Relaxed structures from a DFT study of the gas-phase oxidative addition Ru(PhEt) + SiH2Cl2 → RuH(SiHCl2)(PhEt); PhEt: ethylbenzene

They can include metastable forms and fragments. Learned potentials proposed many of the starting structures.

A free molecule (8 C, 2 Cl, 12 H, 1 Ru and 1 Si atoms, singlet), relaxed in ωB97X-D3(BJ):
24
pbc="F F F"
Ru -0.676 -1.083 -0.401
C 2.274 1.111 1.172
H 2.922 1.389 0.327
H 2.274 0.013 1.264
H 2.728 1.527 2.084
C 0.851 1.637 1.002
H 0.869 2.732 0.851
H 0.284 1.462 1.93
C 0.072 1.019 -0.136
C 0.691 0.459 -1.273
H 1.779 0.412 -1.324
C -0.066 -0.101 -2.359
H 0.46 -0.538 -3.209
C -1.464 -0.144 -2.298
H -2.043 -0.603 -3.101
C -2.114 0.318 -1.107
H -3.195 0.222 -1.003
C -1.355 0.903 -0.052
H -1.87 1.256 0.844
Cl 0.307 -1.37 3.258
Si -0.602 -2.129 1.552
H -1.311 -3.309 2.09
Cl 0.943 -2.909 0.233
H -1.756 -2.275 -0.343

The products' complex (8 C, 2 Cl, 12 H, 1 Ru and 1 Si atoms, triplet), relaxed in ωB97X-D3(BJ):
24
pbc="F F F"
Ru 0.062 -0.194 1.612
C -1.313 0.628 -2.289
H -1.581 -0.332 -2.758
H -2.001 0.807 -1.448
H -1.483 1.417 -3.035
C 0.139 0.653 -1.823
H 0.812 0.438 -2.672
H 0.404 1.663 -1.474
C 0.487 -0.316 -0.716
C -0.317 -1.422 -0.382
H -1.268 -1.576 -0.892
C 0.044 -2.302 0.677
H -0.614 -3.133 0.936
C 1.309 -2.173 1.309
H 1.623 -2.893 2.067
C 2.119 -1.066 1
H 3.067 -0.919 1.52
C 1.67 -0.097 0.058
H 2.28 0.786 -0.145
Cl -1.481 2.673 3.403
Si -0.903 1.887 1.568
H -2.048 2.165 0.668
H -1.517 0.013 1.943
Cl 0.511 3.294 0.873
